Relaxed surfaces of RhBi (P63/mmc)

Miller indices refer to the conventional cell with roughly a = 4.1 Å, c = 5.7 Å. A slab's termination, or an adsorbate's site, needn't be the most stable one. Unless it was free, the lattice is the bulk crystal's, which may come from another functional.

A (11-20) slab with H added as an adsorbate (Bi8HRh8), relaxed in r2SCAN with the first 8 atoms held:
17
Lattice="5.691 0 0 0 7.1531 0 0 0 20.6548" pbc="T T F"
Bi 4.268 2.226 5.783
Bi 1.423 4.927 5.783
Rh 0 0 6.401
Rh 2.845 0 6.401
Rh 0 3.577 7.744
Rh 2.845 3.577 7.744
Bi 1.423 1.227 8.228
Bi 4.268 5.927 8.228
Bi 4.188 2.324 9.907
Bi 1.503 4.829 9.907
Rh 0 0 10.426
Rh 2.845 0 10.379
Rh 0 3.577 11.698
Rh 2.845 3.577 11.779
Bi 1.412 1.348 12.38
Bi 4.279 5.805 12.38
H 0 3.577 13.266

A (11-20) slab with CO added as an adsorbate (Bi8CORh8), relaxed in r2SCAN with the first 8 atoms held:
18
Lattice="5.691 0 0 0 7.1531 0 0 0 20.6548" pbc="T T F"
Bi 4.268 2.226 5.783
Bi 1.423 4.927 5.783
Rh 0 0 6.401
Rh 2.845 0 6.401
Rh 0 3.577 7.744
Rh 2.845 3.577 7.744
Bi 1.423 1.227 8.228
Bi 4.268 5.927 8.228
Bi 4.262 2.392 9.971
Bi 1.429 4.761 9.971
Rh 2.845 0 10.287
Rh 0 0 10.424
Rh 2.845 3.577 11.842
Rh 0 3.577 12.045
Bi 1.495 1.237 12.357
Bi 4.196 5.916 12.357
C 0 3.577 13.887
O 0 3.577 15.038
